Relaxed structures: Fm-3m Rh(110) on Fm-3m MgO(100)

5 cells of Rh(110) on 6 of MgO(100), with [1-11] along [01-3]; the film is strained by +4.6% and −1.4% in the plane and −1.0% along its normal. The learned potential PET-MAD placed the film on the substrate, for up to three pairs of terminations. DFT then relaxed up to 6 Å on each side of the interface, with the rest of the substrate held and the rest of the film rigid, and the same atoms of each slab alone.

The interface (Mg54O54Rh45), relaxed in r2SCAN+rVV10:
153
Lattice="2.9591 5.9181 0 -5.9181 5.9181 0 0 0 43.2" pbc="T T F"
Mg -0.003 2.959 6.871
O -1.482 4.438 6.855
O 1.477 4.438 6.855
Mg -2.962 5.918 6.871
Mg -0.003 5.918 6.871
Mg 2.956 5.918 6.871
O -4.441 7.397 6.855
O -1.482 7.397 6.855
O 1.477 7.397 6.855
Mg -2.962 8.877 6.871
Mg -0.003 8.877 6.871
O -1.482 10.356 6.855
O -0.003 2.958 8.978
Mg -1.482 4.439 8.959
Mg 1.477 4.438 8.959
O -2.962 5.918 8.978
O -0.003 5.918 8.978
O 2.956 5.918 8.978
Mg -4.441 7.397 8.959
Mg -1.482 7.397 8.959
Mg 1.477 7.397 8.959
O -2.962 8.877 8.978
O -0.003 8.877 8.978
Mg -1.482 10.357 8.959
Mg -0.002 2.959 11.054
O -1.481 4.438 11.071
O 1.478 4.438 11.071
Mg -2.961 5.918 11.054
Mg -0.002 5.918 11.054
Mg 2.957 5.918 11.054
O -4.44 7.397 11.071
O -1.481 7.397 11.071
O 1.478 7.397 11.071
Mg -2.961 8.877 11.054
Mg -0.002 8.877 11.054
O -1.481 10.356 11.071
O 0 0 13.154
Mg -1.48 1.48 13.154
O -2.959 2.959 13.154
O 0 2.959 13.154
Mg -4.439 4.439 13.154
Mg -1.479 4.439 13.154
Mg 1.48 4.439 13.154
O -2.959 5.918 13.154
O 0 5.918 13.154
Mg -4.439 7.398 13.154
Mg -1.479 7.398 13.154
O -2.959 8.877 13.154
Mg 0 0 15.246
O -1.48 1.48 15.246
Mg -2.959 2.959 15.246
Mg 0 2.959 15.246
O -4.439 4.439 15.246
O -1.479 4.439 15.246
O 1.48 4.439 15.246
Mg -2.959 5.918 15.246
Mg 0 5.918 15.246
O -4.439 7.398 15.246
O -1.479 7.398 15.246
Mg -2.959 8.877 15.246
O 0 0 17.339
Mg -1.48 1.48 17.339
O -2.959 2.959 17.339
O 0 2.959 17.339
Mg -4.439 4.439 17.339
Mg -1.479 4.439 17.339
Mg 1.48 4.439 17.339
O -2.959 5.918 17.339
O 0 5.918 17.339
Mg -4.439 7.398 17.339
Mg -1.479 7.398 17.339
O -2.959 8.877 17.339
Mg 0 2.959 19.435
O -1.48 4.438 19.434
O 1.483 4.437 19.44
Mg -2.959 5.918 19.433
Mg 0.003 5.917 19.44
Mg 2.956 5.919 19.44
O -4.438 7.399 19.434
O -1.478 7.397 19.44
O 1.477 7.399 19.44
Mg -2.956 8.877 19.441
Mg -0.003 8.877 19.441
O -1.481 10.358 19.439
O 0 2.959 21.517
Mg -1.477 4.44 21.523
Mg 1.5 4.445 21.546
O -2.959 5.918 21.515
Mg -4.442 7.396 21.523
Mg -1.471 7.393 21.545
Mg 1.46 7.391 21.546
Mg -1.488 10.36 21.544
O 0.013 5.919 21.553
O 2.946 5.917 21.553
O -2.941 8.883 21.559
O -0.018 8.871 21.559
O -1.456 4.431 23.546
O -4.462 7.405 23.546
Mg 0.001 2.96 23.563
Mg -2.96 5.918 23.582
Mg 0.007 0.054 23.725
Mg -2.949 3.018 23.704
O 1.535 4.44 23.707
O -4.411 4.468 23.709
Mg -0.007 5.864 23.722
O -1.507 7.366 23.708
O 1.424 7.395 23.707
Mg -2.968 8.817 23.701
Rh -4.207 5.201 25.94
Rh -1.713 6.617 25.942
Rh 0.742 7.644 25.981
Rh -3.705 10.094 25.981
Rh -0.001 2.947 26.171
Rh -0.269 0.559 27.221
Rh -2.087 4.161 27.19
Rh 0.265 5.34 27.222
Rh -3.835 7.657 27.189
Rh -1.481 8.868 27.192
Rh -4.141 5.311 28.499
Rh -1.781 6.508 28.5
Rh 0.588 7.697 28.523
Rh -3.55 10.04 28.523
Rh -0.003 2.952 28.66
Rh -0.292 0.568 29.882
Rh -2.084 4.145 29.873
Rh 0.289 5.333 29.883
Rh -3.838 7.674 29.873
Rh -1.482 8.869 29.871
Rh -0.002 2.95 31.206
Rh -4.145 5.317 31.206
Rh -1.777 6.501 31.206
Rh 0.59 7.684 31.206
Rh -3.553 10.052 31.206
Rh -0.298 0.583 32.488
Rh -2.074 4.133 32.488
Rh 0.294 5.317 32.488
Rh -3.849 7.684 32.488
Rh -1.482 8.868 32.488
Rh 0.002 2.952 33.842
Rh -4.141 5.319 33.842
Rh -1.774 6.503 33.842
Rh 0.593 7.686 33.842
Rh -3.549 10.054 33.842
Rh -0.295 0.582 35.196
Rh -2.071 4.133 35.196
Rh 0.296 5.316 35.196
Rh -3.846 7.684 35.196
Rh -1.479 8.867 35.196
Rh 0.002 2.946 36.358
Rh -4.141 5.313 36.358
Rh -1.773 6.497 36.358
Rh 0.594 7.68 36.358
Rh -3.549 10.047 36.358

The strained slab of Fm-3m Rh(110) alone (Rh45), relaxed in r2SCAN+rVV10:
45
Lattice="2.9591 5.9181 0 -5.9181 5.9181 0 0 0 24" pbc="T T F"
Rh -0.003 2.949 6.84
Rh -4.146 5.316 6.84
Rh -1.778 6.499 6.84
Rh 0.589 7.683 6.84
Rh -3.554 10.05 6.84
Rh -0.299 0.581 8.009
Rh -2.074 4.132 8.009
Rh 0.293 5.316 8.009
Rh -3.85 7.683 8.009
Rh -1.482 8.867 8.009
Rh -0.003 2.949 9.367
Rh -4.146 5.316 9.367
Rh -1.779 6.5 9.367
Rh 0.588 7.683 9.367
Rh -3.554 10.051 9.367
Rh -0.299 0.582 10.687
Rh -2.075 4.133 10.687
Rh 0.293 5.316 10.687
Rh -3.85 7.684 10.687
Rh -1.483 8.867 10.687
Rh -0.004 2.949 12.01
Rh -4.146 5.316 12.01
Rh -1.779 6.5 12.01
Rh 0.588 7.683 12.01
Rh -3.555 10.051 12.01
Rh -0.3 0.582 13.292
Rh -2.075 4.132 13.292
Rh 0.292 5.316 13.292
Rh -3.851 7.683 13.292
Rh -1.483 8.867 13.292
Rh 0 2.951 14.646
Rh -4.143 5.318 14.646
Rh -1.775 6.502 14.646
Rh 0.592 7.685 14.646
Rh -3.551 10.053 14.646
Rh -0.297 0.581 16.001
Rh -2.073 4.131 16.001
Rh 0.295 5.315 16.001
Rh -3.848 7.682 16.001
Rh -1.481 8.866 16.001
Rh 0 2.945 17.162
Rh -4.142 5.312 17.162
Rh -1.775 6.495 17.162
Rh 0.592 7.679 17.162
Rh -3.55 10.046 17.162
